Relaxed structures: amorphous Zr63N37

A learned potential made each cell by melting and quenching, and DFT then relaxed it at 0 K.

A cell of the glass, with its volume free (N38Zr64), relaxed in r2SCAN:
102
Lattice="11.7464 0 0 0 11.7464 0 0 0 11.7464" pbc="T T T"
Zr 0.83 2.618 -0.001
N 5.257 0.017 0.176
Zr 11.673 9.307 0.191
N 2.303 1.023 0.692
Zr 7.456 6.512 0.839
N 8.351 0.653 1.02
Zr 8.703 10.07 0.994
Zr 9.013 3.096 1.098
Zr 2.394 5.412 1.111
Zr 3.649 11.089 1.345
N 4.796 3.05 1.368
N 10.89 1.779 1.459
Zr 10.717 6.688 1.688
N 6.925 8.951 1.708
Zr 6.392 1.511 1.816
Zr 0.652 0.3 1.987
N 0.038 8.466 2.047
Zr 3.051 2.263 2.378
Zr 4.992 7.854 2.528
Zr 11.64 3.609 2.595
N 0.673 5.695 2.78
Zr 1.814 7.669 2.777
Zr 5.324 4.671 2.919
Zr 9.523 0.606 2.997
N 3.542 6.203 2.993
N 6.712 6.413 3.067
Zr 6.377 10.791 3.107
N 8.676 10.314 3.331
N 9.716 7.094 3.596
Zr 7.905 8.207 3.598
Zr 10.704 9.249 3.628
Zr 8.449 5.055 3.714
N 0.1 11.095 3.808
Zr 2.276 4.693 4.058
Zr 2.203 10.265 4.281
N 3.484 2.849 4.372
Zr 11.225 6.026 4.711
Zr 7.236 1.967 4.885
N 6.628 4.232 4.865
Zr 4.344 0.839 4.972
N 9.27 0.951 5.114
N 6.231 11.488 5.193
Zr 3.5 7.06 5.284
Zr 1.513 2.116 5.449
Zr 10.366 3.022 5.424
Zr 6.393 6.571 5.499
Zr 8.221 10.686 5.517
N 9.573 5.184 5.734
Zr 5.222 9.472 5.666
N 7.447 8.545 5.811
Zr 4.716 3.779 5.873
Zr 11.321 11.312 5.885
N 2.891 9.052 6.067
Zr 0.812 8.141 6.392
N 11.532 1.533 6.611
Zr 7.954 4.262 6.739
N 5.173 1.883 6.784
N 5.026 7.598 6.946
Zr 9.355 8.405 6.93
Zr 1.714 5.129 7.092
Zr 2.491 10.89 7.13
Zr 9.233 1.174 7.299
N 9.772 10.63 7.323
Zr 6.111 0.083 7.541
N 9.807 3.253 7.709
Zr 10.51 5.547 7.795
Zr 4.738 5.681 7.93
Zr 3.275 1.767 8.147
Zr 3.334 8.312 8.212
N 10.97 7.827 8.311
Zr 0.179 2.626 8.481
Zr 6.423 8.485 8.494
Zr 5.922 2.859 8.726
N 7.631 1.201 8.815
Zr 11.453 9.895 8.831
N 0.492 4.931 9.064
Zr 8.549 10.725 9.164
Zr 7.509 5.58 9.51
N 6.427 10.551 9.484
Zr 8.853 2.893 9.647
Zr 0.812 7.109 9.703
N 5.293 4.64 9.847
Zr 4.343 10.883 9.777
N 2.012 2.264 9.907
Zr 2.548 4.491 9.864
N 4.515 8.655 10.026
Zr 9.351 7.941 10.228
N 1.381 9.292 10.163
N 7.142 7.529 10.533
Zr 1.684 11.682 10.519
N 10.043 10.068 10.645
Zr 4.938 6.593 10.729
Zr 10.596 5.033 10.849
Zr 7.037 0.692 10.873
N 2.696 6.389 10.988
N 8.395 4.517 11.249
Zr 3.98 1.883 11.271
N 11.139 7.103 11.297
Zr 10.26 0.551 11.398
Zr 2.883 8.582 11.518
Zr 6.102 9.362 11.512
Zr 6.267 3.894 11.688

A cell of the glass, with its volume free (N36Zr62), relaxed in r2SCAN:
98
Lattice="11.6321 0 0 0 11.6321 0 0 0 11.6321" pbc="T T T"
Zr 10.772 6.69 0.061
Zr 2.209 8.642 0.088
N 6.756 3.944 0.432
Zr 10.91 9.787 0.482
Zr 2.418 5.649 0.745
N 3.751 10.176 0.807
Zr 1.459 0.182 0.951
Zr 5.452 5.485 1.343
Zr 5.514 8.727 1.25
Zr 4.932 0.392 1.463
Zr 8.364 5.311 1.54
N 7.077 7.098 1.617
Zr 10.055 1.074 1.715
N 0.513 2.093 1.711
Zr 3.089 2.754 1.76
N 9.145 3.125 1.789
N 1.113 9.583 1.752
N 10.18 6.297 2.19
Zr 8.881 8.387 2.183
Zr 7.071 2.628 2.438
Zr 10.981 3.995 2.417
N 3.689 4.949 2.429
Zr 0.521 7.378 2.457
N 2.91 0.639 2.566
Zr 3.082 10.023 2.83
N 5.154 8.951 3.435
Zr 6.73 10.666 3.393
Zr 11.535 10.051 3.506
Zr 3.789 7.119 3.59
Zr 1.903 4.664 3.715
Zr 1.044 1.316 3.846
Zr 6.663 7.153 3.927
Zr 5.035 4.34 4.29
Zr 4.113 1.027 4.381
N 6.719 3.069 4.387
N 0.15 5.548 4.398
Zr 9.876 6.42 4.351
N 10.604 8.404 4.608
Zr 9.697 0.657 4.819
Zr 1.412 7.468 5.134
N 3.181 5.329 5.222
Zr 8.559 9.113 5.278
N 0.01 11.236 5.26
N 7.864 11.194 5.29
Zr 10.931 3.446 5.437
Zr 7.872 4.446 5.609
Zr 5.163 9.443 5.617
Zr 2.162 10.414 5.551
N 6.13 5.669 5.72
N 3.314 8.346 5.666
N 2.326 0.987 5.843
N 9.017 2.489 5.772
Zr 6.823 1.457 5.853
N 4.736 2.251 6.162
Zr 2.613 3.156 6.159
Zr 4.294 6.413 6.661
Zr 11.277 9.159 6.692
Zr 0.123 5.841 6.806
Zr 0.387 0.741 7.019
Zr 7.196 6.973 7.318
N 8.276 8.936 7.395
Zr 8.867 11.097 7.426
Zr 3.855 0.514 7.485
N 5.329 8.182 7.657
Zr 8.969 2.793 7.941
N 8.08 4.922 7.908
Zr 3.194 9.076 7.853
N 10.773 7.298 8.027
Zr 5.146 3.169 8.051
N 2.785 2.977 8.231
N 10.898 10.753 8.253
Zr 0.473 3.494 8.442
N 5.054 5.449 8.563
Zr 6.641 9.559 8.762
Zr 9.748 5.585 9.071
Zr 1.148 7.218 9.209
Zr 6.971 0.951 9.279
Zr 9.859 8.915 9.296
N 4.773 1.364 9.384
Zr 1.052 10.468 9.493
Zr 3.158 4.781 9.554
N 8.423 10.878 9.564
N 10.4 3.232 9.753
Zr 4.744 7.407 9.802
Zr 10.252 0.655 9.935
Zr 6.763 4.974 9.882
Zr 2.606 1.757 10.002
Zr 4.433 10.834 10.483
N 2.789 6.686 10.569
N 0.192 8.567 10.559
N 6.061 9.088 10.783
N 8.851 5.483 11.044
Zr 7.675 7.512 11.091
Zr 5.264 2.645 11.215
Zr 8.828 3.124 11.222
Zr 0.457 3.129 11.408
N 2.917 3.602 11.367
Zr 7.658 10.758 11.584

A cell of the glass, with its volume free (N38Zr64), relaxed in r2SCAN:
102
Lattice="11.7838 0 0 0 11.7838 0 0 0 11.7838" pbc="T T T"
Zr 1.336 7.376 0.18
Zr 8.341 10.051 0.216
Zr 10.211 0.808 0.325
N 4.013 3.788 0.271
Zr 5.905 4.957 0.515
N 7.915 5.923 0.537
Zr 9.995 6.96 0.598
Zr 1.55 1.174 0.65
Zr 11.362 3.574 0.665
Zr 7.156 1.779 0.935
Zr 11.361 9.787 0.928
Zr 4.107 7.869 1.325
N 4.163 10.011 1.336
N 8.575 0.483 1.755
Zr 4.213 2.25 1.774
Zr 7.131 7.461 1.829
N 11.402 1.67 1.886
Zr 3.078 4.998 1.935
N 11.468 7.922 1.97
N 5.487 0.579 2.059
N 5.153 6.046 2.308
N 8.091 9.329 2.338
Zr 6.042 10.286 2.344
Zr 8.744 5.061 2.534
Zr 0.065 5.823 2.572
N 2.332 6.876 2.644
N 2.317 1.404 2.836
N 10.682 4.062 2.896
Zr 3.308 11.229 3
Zr 9.418 2.215 3.174
Zr 0.769 2.953 3.335
Zr 0.328 0.09 3.374
Zr 1.362 8.667 3.358
Zr 8.964 11.015 3.383
Zr 5.908 4.309 3.615
N 7.832 6.783 3.715
Zr 6.268 1.083 4.066
Zr 4.428 7.424 4.109
Zr 10.198 7.703 4.17
N 3.294 9.409 4.325
N 6.896 10.803 4.387
N 8.268 4.009 4.466
Zr 3.393 2.64 4.698
Zr 7.326 8.692 4.653
Zr 1.99 5.701 4.795
N 8.566 1.081 4.873
Zr 10.383 4.556 5.138
N 0.342 8.515 5.229
N 5.525 2.692 5.368
N 0.066 11.708 5.435
Zr 5.041 10.308 5.553
Zr 7.669 5.874 5.671
N 9.707 6.462 6.117
Zr 10.459 1.401 6.188
N 2.759 4.404 6.197
Zr 7.746 2.835 6.33
Zr 2.412 8.914 6.269
Zr 7.823 11.422 6.407
Zr 1.679 0.551 6.619
Zr 11.313 10.029 6.636
Zr 4.8 4.268 6.704
Zr 11.664 7.043 6.842
N 6.716 9.431 6.848
N 10.194 3.469 7
Zr 4.959 1.227 7.079
Zr 0.818 3.76 7.053
Zr 5.55 7.525 7.28
Zr 8.614 8.322 7.341
Zr 2.645 6.121 7.741
N 8.863 1.22 7.778
N 1.424 10.502 7.799
N 0.455 1.685 7.917
N 7.51 6.571 8.019
Zr 9.49 5.283 8.107
N 3.467 8.316 8.077
N 5.93 2.813 8.218
N 4.592 5.797 8.508
N 1.783 4.47 8.948
Zr 6.455 4.808 8.912
Zr 3.381 11.046 8.866
Zr 1.51 8.601 9.041
Zr 6.441 10.118 8.983
Zr 9.341 11.121 8.989
Zr 10.389 2.36 9.093
Zr 7.318 1.481 9.255
Zr 1.715 2.368 9.552
N 8.376 9.224 9.616
Zr 0.407 11.447 9.7
Zr 0.093 5.506 9.924
Zr 10.478 8.403 9.95
Zr 4.353 7.906 10.039
N 9.697 6.255 10.202
N 4.615 10.028 10.24
Zr 7.643 7.238 10.289
Zr 4.683 2.443 10.381
Zr 3.335 4.985 10.395
N 2.527 0.387 10.534
N 0.034 1.826 10.804
N 0.609 9.339 10.862
Zr 8.783 4.366 11.061
Zr 2.516 10.167 11.692
Zr 4.965 11.624 11.7

A cell of the glass, with its volume free (N36Zr62), relaxed in r2SCAN:
98
Lattice="11.6381 0 0 0 11.6381 0 0 0 11.6381" pbc="T T T"
N 1.743 0.03 0.098
Zr 10.982 8.677 0.152
Zr 9.644 3.097 0.282
Zr 2.008 6.8 0.438
Zr 3.72 0.812 0.483
N 7.191 6.581 0.634
N 5.649 8.814 0.82
Zr 1.11 2.615 0.891
Zr 6.338 4.777 1.09
N 2.364 4.407 1.172
Zr 9.361 6.146 1.428
Zr 8.912 11.48 1.422
N 8.446 1.913 1.458
Zr 6.053 10.725 1.461
N 11.03 3.935 1.565
N 5.435 1.195 1.852
N 10.987 10.238 1.938
Zr 4.039 3.144 2.144
Zr 1.498 11.166 2.18
N 2.628 1.513 2.34
Zr 3.597 8.92 2.375
Zr 0.881 5.115 2.579
Zr 6.517 7.735 2.59
N 2.21 7.06 2.667
Zr 9.31 8.763 2.912
Zr 7.033 1.986 3.037
Zr 0.477 8.311 3.052
Zr 10.187 3.034 3.332
Zr 4.062 6.107 3.381
N 5.447 9.924 3.399
N 8.427 6.783 3.492
Zr 4.352 0.315 3.574
Zr 10.645 11.477 3.949
Zr 1.548 1.973 4.211
Zr 7.228 5.012 4.152
N 0.24 4.173 4.34
Zr 7.465 10.687 4.303
Zr 10.236 6.119 4.594
N 5.847 6.798 4.602
N 6.297 1.011 4.827
N 10.795 1.727 5.111
N 0.267 7.421 5.112
Zr 4.991 8.899 5.2
N 3.446 1.016 5.344
Zr 4.877 2.934 5.38
Zr 2.121 4.723 5.442
Zr 1.948 10.846 5.442
Zr 7.694 7.559 5.6
Zr 2.247 7.871 5.628
N 9.226 11.219 5.614
Zr 8.484 1.671 5.743
Zr 10.402 9.113 5.861
Zr 11.259 3.476 6.311
Zr 4.637 6.191 6.359
Zr 5.296 0.283 6.62
N 9.596 7.105 6.611
Zr 11.006 0.365 7.047
Zr 2.465 1.77 7.099
Zr 0.04 6.518 7.143
N 2.308 6.102 7.161
Zr 8.828 5.112 7.31
Zr 7.971 10.602 7.334
N 5.093 2.313 7.47
N 1.481 11.291 7.624
N 10.092 10.003 7.934
N 0.505 2.205 8
N 9.128 1.057 8.096
Zr 3.335 10.169 8.095
Zr 5.468 4.448 8.236
N 11.014 4.688 8.279
Zr 7.26 2.028 8.454
Zr 1.608 4.318 8.507
Zr 6.036 8.111 8.466
Zr 9.192 8.018 8.622
N 7.563 4.114 8.734
Zr 0.407 9.462 8.758
Zr 2.674 7.231 9.007
Zr 10.33 2.653 9.07
N 7.567 9.448 9.321
Zr 4.35 1.913 9.485
Zr 1.391 0.864 9.631
N 4.312 8.895 9.676
Zr 9.047 11.156 9.777
Zr 5.816 10.731 9.999
Zr 11.186 6.082 10.057
N 1.73 5.505 10.238
Zr 7.896 5.54 10.285
N 1.058 8.16 10.49
N 11.458 2.148 10.894
N 9.488 7.246 10.864
Zr 3.563 4.5 11.002
Zr 2.641 9.692 11.028
Zr 5.024 7.284 11.25
Zr 7.796 8.609 11.417
N 7.459 11.139 11.476
Zr 11.237 0.063 11.61
Zr 6.694 1.723 11.605
N 4.853 2.893 11.584

A cell of the glass, with its volume free (N38Zr64), relaxed in r2SCAN:
102
Lattice="11.7452 0 0 0 11.7452 0 0 0 11.7452" pbc="T T T"
N 9.874 9.746 0.12
Zr 8.734 0.427 0.184
N 10.888 1.169 0.178
Zr 2.242 7.438 0.238
Zr 8.689 7.337 0.27
Zr 2.609 10.424 0.562
N 6.428 7.784 0.885
Zr 3.767 5.05 0.975
Zr 5.421 0 1.224
Zr 10.355 2.811 1.431
N 1.592 5.724 1.441
N 8.158 2.99 1.549
Zr 0.993 0.947 1.564
Zr 11.095 6.017 1.692
Zr 11.358 9.209 1.746
Zr 7.784 9.682 1.669
N 3.224 0.373 1.919
Zr 5.831 3.114 1.882
N 2.305 8.83 2.002
N 8.777 6.135 2.098
Zr 4.698 8.577 2.347
N 3.755 3.548 2.502
Zr 1.488 3.947 2.629
Zr 6.725 6.457 2.562
Zr 7.893 1.316 2.929
N 11.032 4.241 3.015
Zr 1.868 7.09 3.185
N 11.421 7.418 3.331
N 9.856 9.762 3.326
Zr 8.861 4.344 3.444
N 7.107 8.614 3.432
Zr 9.207 7.632 3.631
Zr 2.273 10.421 3.596
Zr 10.802 11.656 3.607
Zr 3.225 1.843 3.773
N 1.152 0.714 3.852
Zr 4.306 4.928 4.082
Zr 5.318 11.51 4.092
N 4.306 9.567 4.231
Zr 8.21 10.485 4.537
Zr 11.522 2.586 4.576
N 7.177 0.76 4.881
Zr 11.387 5.67 4.861
Zr 11.527 9.013 5.002
Zr 5.945 8.264 5.179
Zr 6.142 2.842 5.382
N 9.861 4.026 5.428
N 4.032 3.33 5.506
Zr 8.82 2.058 5.798
N 1.703 9.741 5.751
Zr 1.521 0.48 5.985
Zr 8.312 5.658 6.124
Zr 2.113 3.926 6.287
Zr 3.769 10.254 6.365
Zr 2.048 7.244 6.47
N 0.572 2.252 6.815
N 0.519 5.583 6.838
Zr 6.595 11.691 6.79
N 6.857 7.388 7
Zr 8.485 9.162 7.046
Zr 5.207 5.71 7.111
Zr 10.768 0.527 7.241
Zr 4.265 1.759 7.374
Zr 10.832 3.884 7.411
N 3.186 5.681 7.712
Zr 10.739 7.131 7.717
N 5.407 3.61 7.808
Zr 0.896 9.776 7.803
N 9.486 2.304 7.977
N 4.805 11.228 7.998
N 9.225 5.322 8.08
Zr 7.486 3.483 8.213
Zr 5.798 9.057 8.26
N 7.392 10.553 8.523
N 1.013 7.778 8.575
Zr 8.487 0.617 8.874
Zr 1.565 2.054 8.917
Zr 1.311 5.527 8.903
Zr 7.75 6.773 8.921
Zr 3.325 7.592 9.202
Zr 3.173 11.008 9.426
N 3.857 1.701 9.541
N 0.046 3.836 9.508
Zr 4.071 4.061 9.519
N 9.606 7.549 9.816
Zr 5.861 0.207 9.888
Zr 10.359 2.374 10.092
Zr 10.021 5.299 10.188
Zr 8.463 9.65 10.177
Zr 11.519 8.166 10.473
N 2.984 5.764 10.592
Zr 11.548 11.361 10.628
N 3.057 9.104 10.67
N 7.926 5.571 10.884
N 1.813 0.366 11.004
Zr 5.854 6.183 11.14
Zr 5.32 9.192 11.241
Zr 7.551 3.503 11.293
Zr 1.151 4.313 11.408
Zr 3.38 1.803 11.634
N 5.308 3.977 11.553
N 6.947 10.767 11.589
